Relaxed structures from a DFT study of these cases:
- the reaction Ga(Me2amd)* + H(Me2amd)(g) → Ga(Me2amd)2* + H* (on O) (Me2amd = N,N'-dimethylacetamidinate) at a top Ga atom (originally bonded to 3 O) on bare β-Ga2O3(010)
- a top Ga atom (originally bonded to 3 O) carrying 1 Me2amd (the surface has 1 H on its O atoms; Me2amd = N,N'-dimethylacetamidinate) on bare β-Ga2O3(010)
- a top Ga atom (originally bonded to 3 O) carrying 2 Me2amd (the surface has 2 H on its O atoms; Me2amd = N,N'-dimethylacetamidinate) on bare β-Ga2O3(010)

They can include metastable forms and reference structures, such as a clean host or a free molecule. Learned potentials proposed many of the starting structures, and made any amorphous part.

A slab (C8Ga48H20N4O72), relaxed in r2SCAN+rVV10 with the first 40 atoms held:
152
Lattice="11.595 0 0 -2.9132 11.8541 0 0 0 27.5" pbc="T T F"
O 1.456 0.069 6.014
O 7.253 0.069 6.014
O 1.499 3.641 6.036
O 7.296 3.641 6.036
O 4.134 3.983 6
O 9.931 3.983 6
O -1.263 7.878 6
O 4.535 7.878 6
O 1.372 8.219 6.035
O 7.17 8.219 6.035
O 1.416 11.791 6.014
O 7.213 11.791 6.014
Ga 1.415 1.8 6.404
Ga 7.213 1.8 6.404
Ga -0.049 4.481 6.366
Ga 5.748 4.481 6.366
Ga 2.92 7.38 6.366
Ga 8.718 7.38 6.366
Ga 1.456 10.06 6.404
Ga 7.253 10.06 6.404
Ga 4.34 0.983 7.488
Ga 10.137 0.983 7.488
Ga 3.006 4.064 7.471
Ga 8.803 4.064 7.471
Ga -0.135 7.796 7.471
Ga 5.663 7.796 7.471
Ga -1.469 10.877 7.488
Ga 4.329 10.877 7.488
O 0.099 5.854 7.574
O 5.896 5.854 7.574
O 2.772 6.006 7.574
O 8.57 6.006 7.574
O 0.068 2.008 7.723
O 5.866 2.008 7.723
O 2.818 2.07 7.684
O 8.616 2.07 7.684
O 0.053 9.79 7.684
O 5.85 9.79 7.684
O 2.803 9.852 7.722
O 8.6 9.852 7.722
O 4.189 4.087 9.037
O -1.341 7.772 9.033
O 10.1 0.023 9.108
O 1.554 3.901 9.123
O 7.385 3.882 9.092
O 9.995 4.091 9.054
O 4.486 7.77 9.088
O 7.088 7.987 9.123
O -1.403 11.841 9.102
O 4.367 11.818 9.145
O 1.397 11.85 9.069
Ga 1.334 1.905 9.239
Ga 7.153 1.877 9.214
Ga 0.011 4.939 9.199
Ga 5.823 4.904 9.17
Ga 2.873 6.93 9.209
Ga 8.616 6.947 9.185
O 1.31 7.974 9.165
Ga 1.587 9.954 9.262
Ga 7.328 9.962 9.253
Ga 4.328 1.124 10.506
Ga 3.013 4.016 10.519
Ga 8.801 4.06 10.526
Ga -0.206 7.82 10.502
O 2.769 2.104 10.582
O 8.578 2.072 10.643
Ga 5.669 7.825 10.615
O 5.897 9.795 10.647
Ga -1.461 10.822 10.605
Ga 10.121 1.015 10.652
O 0.141 1.872 10.718
O 5.949 1.947 10.692
O 0.095 5.939 10.74
O 2.792 5.911 10.741
O 5.863 5.916 10.661
O 8.651 5.967 10.712
O 0.098 9.735 10.703
O 8.523 9.954 10.745
O 2.761 9.947 10.775
Ga 4.366 10.869 10.757
O 4.075 0.056 11.951
O 4.287 3.951 12.009
O 10.089 3.973 12.02
O 7.353 3.886 12.064
O 4.456 7.81 12.14
O -1.34 7.86 12.103
O 10.028 0.086 12.234
Ga 7.224 1.886 12.186
O 1.538 3.733 12.236
O 7.114 7.959 12.184
O -1.436 11.738 12.245
O 7.26 0.003 12.318
Ga 0.042 4.886 12.304
Ga 5.828 4.972 12.259
Ga 2.963 6.85 12.333
Ga 8.641 6.921 12.332
Ga 7.194 10.009 12.321
Ga 1.563 10.065 12.278
Ga 1.122 1.78 12.362
O 1.573 8.095 12.426
Ga 8.772 4.106 13.349
Ga 3.078 3.764 13.364
Ga 0 7.742 13.397
O 5.674 9.751 13.448
Ga -1.612 10.321 13.398
Ga 4.497 0.829 13.541
Ga 5.732 7.798 13.597
O 5.924 2.024 13.721
O 8.573 2.306 13.716
O 5.748 5.933 13.738
Ga 10.025 1.134 13.778
O 0.031 1.948 13.797
O 3.059 1.994 13.844
O 2.783 5.608 13.815
O 8.801 5.839 13.792
O 0.269 5.987 13.778
O -0.042 9.562 13.821
O 8.386 9.8 13.779
O 2.337 10.936 13.891
H 1.787 5.722 14.015
Ga 4.213 10.651 14.048
H 6.56 1.787 14.418
H 1.696 9.362 15.206
N 3.731 8.951 15.351
N 9.885 0.181 15.465
H 0.351 0.414 15.479
N 5.815 7.983 15.543
N 7.569 0.005 15.571
H 7.665 7.047 15.586
H 2.063 7.742 15.848
C 2.365 8.8 15.845
H 5.564 0.469 15.959
C 4.669 8.33 16.089
C 5.874 11.767 16.14
C 8.269 11.798 16.099
H 8.469 10.727 16.181
C 6.872 7.316 16.281
C 6.449 0.144 16.505
H 6.525 6.388 16.747
H 2.21 9.173 16.867
H 3.258 11.062 16.999
H 11.237 0.408 17.087
H 7.298 7.963 17.058
H 6.66 0.9 17.265
C 4.402 7.972 17.529
H 3.854 7.026 17.577
H 6.761 10.541 17.637
C 6.01 11.329 17.576
H 3.789 8.722 18.025
H 5.077 10.946 17.974
H 5.328 7.846 18.083
H 9.265 0.295 18.213

A slab (C8Ga48H20N4O72), relaxed in r2SCAN+rVV10 with the first 40 atoms held:
152
Lattice="11.595 0 0 -2.9132 11.8541 0 0 0 27.5" pbc="T T F"
O 1.456 0.069 6.014
O 7.253 0.069 6.014
O 1.499 3.641 6.036
O 7.296 3.641 6.036
O 4.134 3.983 6
O 9.931 3.983 6
O -1.263 7.878 6
O 4.535 7.878 6
O 1.372 8.219 6.035
O 7.17 8.219 6.035
O 1.416 11.791 6.014
O 7.213 11.791 6.014
Ga 1.415 1.8 6.404
Ga 7.213 1.8 6.404
Ga -0.049 4.481 6.366
Ga 5.748 4.481 6.366
Ga 2.92 7.38 6.366
Ga 8.718 7.38 6.366
Ga 1.456 10.06 6.404
Ga 7.253 10.06 6.404
Ga 4.34 0.983 7.488
Ga 10.137 0.983 7.488
Ga 3.006 4.064 7.471
Ga 8.803 4.064 7.471
Ga -0.135 7.796 7.471
Ga 5.663 7.796 7.471
Ga -1.469 10.877 7.488
Ga 4.329 10.877 7.488
O 0.099 5.854 7.574
O 5.896 5.854 7.574
O 2.772 6.006 7.574
O 8.57 6.006 7.574
O 0.068 2.008 7.723
O 5.866 2.008 7.723
O 2.818 2.07 7.684
O 8.616 2.07 7.684
O 0.053 9.79 7.684
O 5.85 9.79 7.684
O 2.803 9.852 7.722
O 8.6 9.852 7.722
O 4.189 4.082 9.036
O -1.348 7.768 9.034
O 10.097 0.027 9.113
O 1.551 3.904 9.12
O 7.39 3.882 9.093
O 10.002 4.098 9.054
O 4.475 7.771 9.086
O 7.082 7.986 9.122
O -1.399 11.845 9.101
O 1.404 11.847 9.062
O 4.365 11.816 9.143
Ga 7.162 1.872 9.208
Ga 0.021 4.949 9.204
Ga 5.818 4.898 9.166
Ga 2.865 6.923 9.221
Ga 8.607 6.947 9.179
O 1.301 7.972 9.158
Ga 1.33 1.911 9.251
Ga 1.584 9.951 9.257
Ga 7.322 9.963 9.252
Ga 4.326 1.136 10.486
Ga 3.017 4.023 10.531
Ga 8.808 4.047 10.512
Ga -0.207 7.829 10.497
O 2.776 2.113 10.571
O 8.587 2.067 10.647
Ga 5.635 7.819 10.617
O 5.88 9.788 10.644
Ga -1.465 10.835 10.608
Ga 10.145 1.017 10.661
O 5.955 1.943 10.681
O 2.79 5.911 10.746
O 5.877 5.914 10.651
O 8.648 5.964 10.718
O 0.095 9.737 10.7
O 8.514 9.969 10.743
Ga 4.355 10.863 10.75
O 0.167 1.859 10.751
O 0.08 5.951 10.751
O 2.758 9.927 10.774
O 4.063 0.05 11.914
O 4.307 3.925 12.007
O 10.086 3.986 12.023
O 7.353 3.873 12.065
O -1.371 7.92 12.094
O 10.008 0.079 12.237
Ga 7.198 1.858 12.177
O 1.533 3.761 12.207
Ga 5.807 4.973 12.249
O 4.46 7.726 12.17
O 7.108 7.995 12.153
Ga 0.068 4.893 12.312
Ga 8.62 6.991 12.264
Ga 7.169 10.016 12.318
Ga 1.553 10.06 12.267
O -1.446 11.727 12.259
O 4.333 11.842 12.313
Ga 1.194 1.794 12.417
Ga 2.944 6.766 12.42
O 1.561 8.067 12.425
Ga 8.751 4.023 13.303
Ga 3.052 3.874 13.387
Ga 0.011 7.772 13.391
O 5.648 9.736 13.446
Ga -1.638 10.296 13.382
Ga 4.438 0.847 13.499
Ga 5.735 7.784 13.594
O 2.982 2.023 13.719
O 5.887 2.012 13.715
O 8.552 2.262 13.736
O 6.11 5.946 13.695
Ga 10.032 1.109 13.786
O 0.016 1.956 13.797
O 2.877 5.618 13.839
O 8.936 5.825 13.787
O -0.156 6.009 13.793
O -0.054 9.576 13.82
O 8.361 9.778 13.78
H 9.967 5.912 13.924
O 2.306 10.953 13.872
Ga 4.177 10.625 14.05
H 6.507 1.737 14.412
H 1.64 9.459 15.223
N 3.653 8.945 15.341
N 9.868 0.154 15.468
H 0.334 0.395 15.495
N 5.726 7.952 15.538
N 4.636 11.827 15.571
H 7.664 7.233 15.665
H 1.933 7.76 15.674
C 2.274 8.8 15.8
H 5.544 0.429 15.965
C 4.557 8.264 16.062
C 5.855 11.728 16.137
C 8.25 11.773 16.108
H 8.456 10.702 16.185
C 6.776 7.292 16.292
C 6.429 0.101 16.509
H 6.507 6.267 16.567
H 2.129 9.056 16.858
H 3.241 11.013 16.993
H 11.212 0.377 17.099
H 7.04 7.849 17.197
H 6.641 0.848 17.277
H 3.516 6.959 17.385
C 4.219 7.794 17.454
H 6.765 10.51 17.629
C 5.987 11.271 17.567
H 5.062 10.848 17.943
H 5.098 7.452 17.99
H 3.729 8.576 18.036
H 9.2 0.237 18.224

A slab (C8Ga48H20N4O72), relaxed in r2SCAN+rVV10 with the first 40 atoms held:
152
Lattice="11.595 0 0 -2.9132 11.8541 0 0 0 27.5" pbc="T T F"
O 1.456 0.069 6.014
O 7.253 0.069 6.014
O 1.499 3.641 6.036
O 7.296 3.641 6.036
O 4.134 3.983 6
O 9.931 3.983 6
O -1.263 7.878 6
O 4.535 7.878 6
O 1.372 8.219 6.035
O 7.17 8.219 6.035
O 1.416 11.791 6.014
O 7.213 11.791 6.014
Ga 1.415 1.8 6.404
Ga 7.213 1.8 6.404
Ga -0.049 4.481 6.366
Ga 5.748 4.481 6.366
Ga 2.92 7.38 6.366
Ga 8.718 7.38 6.366
Ga 1.456 10.06 6.404
Ga 7.253 10.06 6.404
Ga 4.34 0.983 7.488
Ga 10.137 0.983 7.488
Ga 3.006 4.064 7.471
Ga 8.803 4.064 7.471
Ga -0.135 7.796 7.471
Ga 5.663 7.796 7.471
Ga -1.469 10.877 7.488
Ga 4.329 10.877 7.488
O 0.099 5.854 7.574
O 5.896 5.854 7.574
O 2.772 6.006 7.574
O 8.57 6.006 7.574
O 0.068 2.008 7.723
O 5.866 2.008 7.723
O 2.818 2.07 7.684
O 8.616 2.07 7.684
O 0.053 9.79 7.684
O 5.85 9.79 7.684
O 2.803 9.852 7.722
O 8.6 9.852 7.722
O 4.18 4.091 9.039
O -1.339 7.789 9.032
O 10.099 0.014 9.122
O 1.547 3.893 9.129
O 7.382 3.887 9.086
O 9.996 4.087 9.05
O 4.497 7.773 9.103
O 1.311 7.978 9.15
O 7.098 7.984 9.139
O -1.408 11.843 9.101
O 1.387 11.848 9.078
O 4.373 11.827 9.118
Ga 7.146 1.886 9.239
Ga 0.007 4.936 9.188
Ga 5.817 4.9 9.169
Ga 2.879 6.935 9.208
Ga 8.628 6.944 9.185
Ga 1.566 9.953 9.249
Ga 1.318 1.899 9.253
Ga 7.351 9.957 9.267
Ga 4.329 1.09 10.526
Ga 2.997 4.016 10.514
Ga 8.792 4.033 10.52
Ga -0.185 7.857 10.489
O 2.769 2.088 10.606
O 8.568 2.065 10.644
Ga 5.684 7.801 10.634
Ga -1.454 10.842 10.616
Ga 10.1 1.001 10.681
O 0.128 1.858 10.735
O 5.912 1.988 10.682
O 2.806 5.926 10.737
O 5.858 5.893 10.676
O 0.086 5.971 10.708
O 8.672 5.952 10.701
O 0.106 9.768 10.696
O 5.921 9.766 10.686
O 2.773 9.954 10.725
Ga 4.396 10.816 10.656
O 8.544 9.952 10.763
O 4.216 3.949 12.041
O 10.073 3.973 12.009
O 4.171 0.084 12.093
O 7.371 3.901 12.054
O -1.31 7.855 12.105
O 7.275 0.061 12.158
O 1.472 3.822 12.161
Ga -0.014 4.922 12.233
O 4.512 7.788 12.199
O 7.18 7.924 12.199
O -1.385 11.801 12.238
O 10.007 0.029 12.255
Ga 7.127 1.957 12.303
Ga 5.802 4.899 12.25
Ga 2.985 6.858 12.343
Ga 8.692 6.876 12.324
O 1.56 8.084 12.349
Ga 1.711 10.052 12.317
Ga 1.114 1.852 12.39
Ga 7.277 9.962 12.371
H 3.668 11.498 12.789
Ga 4.346 1.374 13.361
Ga 2.934 4.007 13.371
Ga 8.775 4.073 13.366
Ga 0.022 7.85 13.368
Ga -1.505 10.43 13.429
Ga 5.846 7.668 13.633
O 5.844 9.599 13.613
O 5.884 2.094 13.695
O 8.583 2.282 13.707
O 5.823 5.832 13.748
O 2.846 10.602 13.665
Ga 9.999 1.086 13.796
O -0.027 1.964 13.787
O 2.795 2.207 13.793
O 2.688 5.752 13.832
O 8.89 5.812 13.792
O 0.235 6.04 13.782
O 0.071 9.641 13.841
O 8.524 9.807 13.792
H 1.274 5.909 13.959
Ga 4.385 10.141 14.507
N 9.95 0.179 15.522
H 0.408 0.481 15.462
H 1.862 9.334 15.463
N 3.815 8.661 15.644
H 7.801 6.891 15.668
N 5.869 7.659 15.659
N 4.764 11.638 15.691
H 5.652 0.186 15.773
H 1.993 7.616 15.885
C 2.422 8.613 16.056
C 11.265 0.078 16.155
C 4.704 7.835 16.229
H 6.612 5.792 16.331
C 6.903 6.846 16.282
C 5.96 11.825 16.26
H 8.586 10.888 16.385
C 6.487 0.126 16.47
H 6.594 1.105 16.941
H 11.331 0.676 17.067
H 2.275 8.857 17.115
H 3.511 6.403 17.238
H 3.322 11.236 17.236
H 7.146 7.21 17.286
C 4.304 7.114 17.483
C 6.101 11.777 17.76
H 5.131 6.563 17.917
H 6.828 11.006 18.023
H 9.39 0.867 18.161
H 3.9 7.804 18.225
H 5.16 11.538 18.243

A slab (C8Ga48H20N4O72), relaxed in r2SCAN+rVV10 with the first 40 atoms held:
152
Lattice="11.595 0 0 -2.9132 11.8541 0 0 0 27.5" pbc="T T F"
O 1.456 0.069 6.014
O 7.253 0.069 6.014
O 1.499 3.641 6.036
O 7.296 3.641 6.036
O 4.134 3.983 6
O 9.931 3.983 6
O -1.263 7.878 6
O 4.535 7.878 6
O 1.372 8.219 6.035
O 7.17 8.219 6.035
O 1.416 11.791 6.014
O 7.213 11.791 6.014
Ga 1.415 1.8 6.404
Ga 7.213 1.8 6.404
Ga -0.049 4.481 6.366
Ga 5.748 4.481 6.366
Ga 2.92 7.38 6.366
Ga 8.718 7.38 6.366
Ga 1.456 10.06 6.404
Ga 7.253 10.06 6.404
Ga 4.34 0.983 7.488
Ga 10.137 0.983 7.488
Ga 3.006 4.064 7.471
Ga 8.803 4.064 7.471
Ga -0.135 7.796 7.471
Ga 5.663 7.796 7.471
Ga -1.469 10.877 7.488
Ga 4.329 10.877 7.488
O 0.099 5.854 7.574
O 5.896 5.854 7.574
O 2.772 6.006 7.574
O 8.57 6.006 7.574
O 0.068 2.008 7.723
O 5.866 2.008 7.723
O 2.818 2.07 7.684
O 8.616 2.07 7.684
O 0.053 9.79 7.684
O 5.85 9.79 7.684
O 2.803 9.852 7.722
O 8.6 9.852 7.722
O 4.177 4.075 9.04
O -1.356 7.768 9.031
O 4.305 0.003 9.07
O 10.112 0.017 9.104
O 1.547 3.902 9.125
O 7.388 3.885 9.093
O 10.001 4.105 9.069
O 4.476 7.772 9.083
O 7.083 7.971 9.118
O -1.399 11.846 9.099
O 4.375 11.817 9.143
Ga 1.322 1.909 9.229
Ga 7.173 1.873 9.238
Ga 5.812 4.89 9.165
Ga 0.015 4.953 9.201
Ga 2.86 6.941 9.213
Ga 8.607 6.928 9.189
O 1.299 7.987 9.151
Ga 7.317 9.951 9.243
Ga 1.589 9.963 9.262
Ga 4.332 1.122 10.513
Ga 8.799 4.017 10.527
Ga 2.995 4.053 10.524
Ga -0.213 7.858 10.491
Ga 10.142 1.026 10.638
O 2.749 2.099 10.618
O 8.616 2.084 10.628
Ga 5.633 7.806 10.613
O 5.881 9.78 10.635
Ga -1.476 10.818 10.594
O 0.177 1.855 10.737
O 5.952 1.934 10.689
O 2.764 5.939 10.737
O 5.88 5.904 10.651
O 8.684 5.945 10.737
O 0.067 5.984 10.731
O 0.094 9.746 10.692
O 8.522 9.926 10.722
O 2.768 9.961 10.775
Ga 4.376 10.891 10.762
O 4.003 0.042 11.939
O 4.267 3.971 11.977
O 7.361 3.88 12.061
O 10.142 3.972 12.117
O -1.36 7.944 12.111
O 7.103 7.971 12.133
O 10.029 0.035 12.191
O 1.512 3.803 12.184
O 4.463 7.725 12.168
O 7.292 0.007 12.331
Ga 1.397 1.771 12.271
Ga 0.094 4.99 12.298
Ga 5.799 4.959 12.256
Ga 8.631 7.001 12.265
Ga 7.175 9.972 12.287
Ga 1.599 10.082 12.285
O -1.502 11.7 12.256
Ga 7.02 1.876 12.357
Ga 2.946 6.776 12.421
O 1.568 8.088 12.43
H -0.549 2.761 13.058
Ga 8.712 4.039 13.326
Ga 3.047 3.882 13.375
Ga 0.031 7.802 13.416
O 5.663 9.727 13.432
Ga -1.631 10.24 13.359
Ga 4.476 0.898 13.493
O -0.122 2.024 13.551
O 2.858 2.019 13.647
Ga 5.732 7.778 13.6
Ga 9.879 0.983 13.741
O 5.744 2.119 13.668
O 6.107 5.943 13.694
O 8.563 2.274 13.752
O 2.856 5.623 13.836
O 8.933 5.841 13.795
O -0.147 6.042 13.809
O 8.362 9.733 13.752
H 9.959 5.926 13.937
O -0.05 9.584 13.879
O 2.346 10.949 13.853
Ga 4.208 10.646 14.048
H 1.684 9.505 15.265
N 9.976 0.121 15.425
H 0.451 0.326 15.353
N 3.695 8.984 15.365
N 5.752 7.958 15.542
H 7.663 7.165 15.63
N 4.767 11.81 15.553
H 5.971 1.088 15.803
H 1.976 7.84 15.825
C 2.329 8.883 15.871
C 8.377 11.75 16.012
C 4.61 8.325 16.09
H 8.58 10.682 16.128
C 5.96 11.758 16.134
C 6.809 7.303 16.29
C 6.539 0.354 16.378
H 6.512 6.31 16.644
H 2.976 11.364 16.627
H 2.214 9.213 16.912
H 11.392 0.401 16.976
H 7.138 7.904 17.146
H 6.857 0.847 17.297
H 3.614 7.112 17.535
C 4.319 7.947 17.52
C 6.103 11.445 17.599
H 6.837 10.646 17.714
H 5.215 7.638 18.049
H 5.161 11.108 18.021
H 3.85 8.77 18.061
H 9.379 0.447 18.173

A slab (C8Ga48H20N4O72), relaxed in r2SCAN+rVV10 with the first 40 atoms held:
152
Lattice="11.595 0 0 -2.9132 11.8541 0 0 0 27.5" pbc="T T F"
O 1.456 0.069 6.014
O 7.253 0.069 6.014
O 1.499 3.641 6.036
O 7.296 3.641 6.036
O 4.134 3.983 6
O 9.931 3.983 6
O -1.263 7.878 6
O 4.535 7.878 6
O 1.372 8.219 6.035
O 7.17 8.219 6.035
O 1.416 11.791 6.014
O 7.213 11.791 6.014
Ga 1.415 1.8 6.404
Ga 7.213 1.8 6.404
Ga -0.049 4.481 6.366
Ga 5.748 4.481 6.366
Ga 2.92 7.38 6.366
Ga 8.718 7.38 6.366
Ga 1.456 10.06 6.404
Ga 7.253 10.06 6.404
Ga 4.34 0.983 7.488
Ga 10.137 0.983 7.488
Ga 3.006 4.064 7.471
Ga 8.803 4.064 7.471
Ga -0.135 7.796 7.471
Ga 5.663 7.796 7.471
Ga -1.469 10.877 7.488
Ga 4.329 10.877 7.488
O 0.099 5.854 7.574
O 5.896 5.854 7.574
O 2.772 6.006 7.574
O 8.57 6.006 7.574
O 0.068 2.008 7.723
O 5.866 2.008 7.723
O 2.818 2.07 7.684
O 8.616 2.07 7.684
O 0.053 9.79 7.684
O 5.85 9.79 7.684
O 2.803 9.852 7.722
O 8.6 9.852 7.722
O 4.198 4.099 9.038
O -1.341 7.782 9.022
O 1.511 0.005 9.091
O 4.303 0.019 9.112
O 10.09 0.031 9.14
O 1.558 3.877 9.11
O 9.963 4.073 9.085
O 4.473 7.777 9.058
O 1.287 7.972 9.094
O 7.115 7.992 9.149
O 4.35 11.837 9.102
Ga 7.139 1.893 9.223
O 7.354 3.877 9.179
Ga 0 4.899 9.182
Ga 5.812 4.947 9.211
Ga 2.849 6.941 9.185
Ga 8.639 6.93 9.191
Ga 1.535 9.966 9.181
Ga 1.32 1.902 9.258
Ga 7.326 9.973 9.262
Ga 3.011 4.024 10.519
Ga -0.159 7.793 10.475
Ga 4.299 1.035 10.649
O 2.776 2.077 10.619
Ga 8.808 4.026 10.612
Ga 5.632 7.884 10.564
O 0.098 9.793 10.602
O 5.872 9.777 10.573
Ga 4.328 10.761 10.598
Ga 10.113 0.978 10.723
O 5.913 1.899 10.699
O 8.563 2.041 10.695
O 0.032 5.912 10.689
O 2.869 5.943 10.695
O 8.614 5.948 10.72
O 5.897 5.984 10.721
O 2.723 9.911 10.689
O 8.618 10.029 10.712
Ga -1.388 10.941 10.662
O 0.128 1.836 10.762
O 4.29 3.985 11.989
O -1.329 7.935 12.001
O 1.489 3.898 12.068
O 1.487 7.974 12.068
Ga 1.388 9.945 12.06
Ga 7.045 1.857 12.191
O 9.998 3.98 12.156
O 4.534 7.929 12.19
O 1.423 11.837 12.2
O 4.437 11.767 12.168
O 1.607 0.007 12.261
O 7.306 3.82 12.266
Ga -0.027 4.951 12.308
Ga 5.82 4.956 12.292
Ga 2.995 6.889 12.302
Ga 8.722 6.957 12.291
O 7.286 8.208 12.334
Ga 1.237 1.929 12.391
Ga 7.927 10.019 12.438
H 5.38 11.636 12.43
O 7.062 11.764 12.356
Ga 2.96 4.135 13.308
Ga 0.022 7.743 13.299
Ga 5.855 7.67 13.531
O 8.458 2.01 13.628
O 2.799 2.354 13.63
Ga 8.765 4.168 13.567
O 0.299 9.541 13.611
O -0.013 2.035 13.735
Ga 4.032 0.989 13.788
O 5.784 1.671 13.805
O 2.918 5.85 13.782
O 5.837 5.905 13.812
O 0.027 6.033 13.762
O 8.654 5.974 13.759
Ga 10.106 1.085 13.866
Ga -1.024 10.883 13.899
O 8.912 10.118 13.97
O 5.956 8.981 14.776
H 6.893 9.156 14.946
O 0.123 11.848 14.929
Ga 7.188 1.77 14.99
N 9.011 3.915 15.555
H -0.509 3.982 15.589
N 9.933 0.369 15.665
H 5.181 4.647 15.705
H 0.333 0.954 15.824
H -1.248 5.566 15.766
H 2.667 11.528 15.836
N 7.628 0.15 15.866
H 3.739 10.134 15.94
N 6.84 3.367 15.969
C 10.253 4.516 16.048
H 4.797 2.948 16.054
C 7.865 4.193 16.177
C 5.957 11.676 16.24
C 11.24 0.28 16.335
C 5.474 3.769 16.292
H 8.741 11.125 16.28
C 3.592 11.161 16.284
H 6.976 6.056 16.483
C 7.665 5.402 17.029
H 10.327 4.401 17.133
H 5.589 9.767 17.065
H 8.594 5.941 17.181
H 11.163 0.592 17.378
H 5.364 3.99 17.357
C 6.107 10.682 17.352
H 3.455 11.16 17.369
H 7.145 10.439 17.549
H 7.209 5.159 17.99
H 5.646 11.062 18.267

A slab (C8Ga48H20N4O72), relaxed in r2SCAN+rVV10 with the first 40 atoms held:
152
Lattice="11.595 0 0 -2.9132 11.8541 0 0 0 27.5" pbc="T T F"
O 1.456 0.069 6.014
O 7.253 0.069 6.014
O 1.499 3.641 6.036
O 7.296 3.641 6.036
O 4.134 3.983 6
O 9.931 3.983 6
O -1.263 7.878 6
O 4.535 7.878 6
O 1.372 8.219 6.035
O 7.17 8.219 6.035
O 1.416 11.791 6.014
O 7.213 11.791 6.014
Ga 1.415 1.8 6.404
Ga 7.213 1.8 6.404
Ga -0.049 4.481 6.366
Ga 5.748 4.481 6.366
Ga 2.92 7.38 6.366
Ga 8.718 7.38 6.366
Ga 1.456 10.06 6.404
Ga 7.253 10.06 6.404
Ga 4.34 0.983 7.488
Ga 10.137 0.983 7.488
Ga 3.006 4.064 7.471
Ga 8.803 4.064 7.471
Ga -0.135 7.796 7.471
Ga 5.663 7.796 7.471
Ga -1.469 10.877 7.488
Ga 4.329 10.877 7.488
O 0.099 5.854 7.574
O 5.896 5.854 7.574
O 2.772 6.006 7.574
O 8.57 6.006 7.574
O 0.068 2.008 7.723
O 5.866 2.008 7.723
O 2.818 2.07 7.684
O 8.616 2.07 7.684
O 0.053 9.79 7.684
O 5.85 9.79 7.684
O 2.803 9.852 7.722
O 8.6 9.852 7.722
O 4.211 4.087 9.034
O -1.336 7.783 9.027
O 4.294 0.028 9.112
O 10.078 0.047 9.145
O 1.572 3.871 9.105
O 10.002 4.047 9.059
O 4.493 7.763 9.053
O 1.291 7.977 9.091
O 7.128 7.996 9.119
O -1.427 11.837 9.127
O 4.331 11.843 9.11
Ga 7.132 1.892 9.22
O 7.374 3.874 9.161
Ga 0.028 4.894 9.175
Ga 5.823 4.933 9.205
Ga 8.641 6.937 9.17
Ga 2.866 6.953 9.175
Ga 1.511 9.979 9.173
Ga 1.315 1.888 9.266
Ga 7.338 9.988 9.31
Ga 3.034 4.029 10.511
Ga -0.135 7.799 10.469
Ga 4.285 1.044 10.644
O 2.78 2.107 10.631
Ga 8.854 4.001 10.555
Ga 5.69 7.869 10.551
O 0.06 9.809 10.611
O 5.841 9.777 10.553
Ga 4.315 10.758 10.605
Ga 10.11 0.981 10.734
O 5.888 1.947 10.693
O 8.544 2.073 10.712
O 0.008 5.901 10.69
O 2.826 5.926 10.666
O 8.639 5.893 10.672
O 5.899 5.955 10.71
O 2.697 9.921 10.684
Ga -1.49 10.916 10.725
O 0.116 1.875 10.767
O 8.5 10.069 10.848
O 4.279 4.066 12.039
O -1.327 7.92 11.985
O 1.442 7.95 12.026
Ga 1.375 9.977 12.037
O 1.466 3.914 12.092
O 4.468 7.91 12.096
O 7.247 8.029 12.059
O 4.35 0.011 12.198
Ga 6.998 1.886 12.19
O 9.966 3.99 12.17
Ga 8.712 6.972 12.162
O 4.402 11.801 12.161
O 1.645 0.063 12.27
Ga -0.043 4.946 12.292
Ga 2.967 6.879 12.26
O 9.966 0.006 12.355
Ga 1.219 1.944 12.404
O 7.237 3.863 12.394
Ga 5.792 5.067 12.352
H 5.323 11.64 12.472
Ga 7.64 9.977 12.664
Ga 2.929 4.157 13.327
Ga 0.025 7.796 13.276
Ga 5.844 7.881 13.409
O 8.444 2.012 13.638
Ga 8.728 4.012 13.573
O 0.359 9.564 13.615
O 2.787 2.381 13.653
O 8.84 5.974 13.732
Ga 4.009 1.006 13.783
O 5.764 1.682 13.823
O -0.026 2.11 13.761
O 2.809 5.884 13.774
O -0.18 6.073 13.764
O 5.916 6.118 13.822
Ga 10.125 1.101 13.856
H 9.83 6.053 13.932
O 6.198 9.576 13.858
O 8.999 10.049 13.928
Ga -1.018 10.894 13.886
O 3.04 0 14.929
Ga 7.185 1.61 14.974
H 3.907 9.91 14.986
H 2.708 11.176 15.297
H -0.435 3.95 15.4
N 9.087 3.922 15.535
N 9.88 0.362 15.627
N 4.704 11.743 15.638
C 3.64 10.735 15.653
H 0.257 0.953 15.955
C 10.385 4.376 16.037
H -1.101 5.462 16.025
C 5.958 11.406 15.954
N 6.991 3.158 16.07
H 8.685 11.068 16.142
H 5.299 4.412 16.221
C 11.16 0.197 16.328
H 4.972 2.681 16.315
C 8.032 3.952 16.337
H 7.088 9.658 16.31
C 5.671 3.461 16.617
H 3.447 10.355 16.658
H 5.393 9.507 16.794
C 6.243 10.179 16.758
H 10.547 4.005 17.052
H 7.136 5.579 17.327
H 11.03 0.343 17.404
C 7.954 4.876 17.512
H 8.868 5.446 17.639
H 5.676 3.504 17.709
H 6.507 10.47 17.779
H 7.721 4.341 18.434
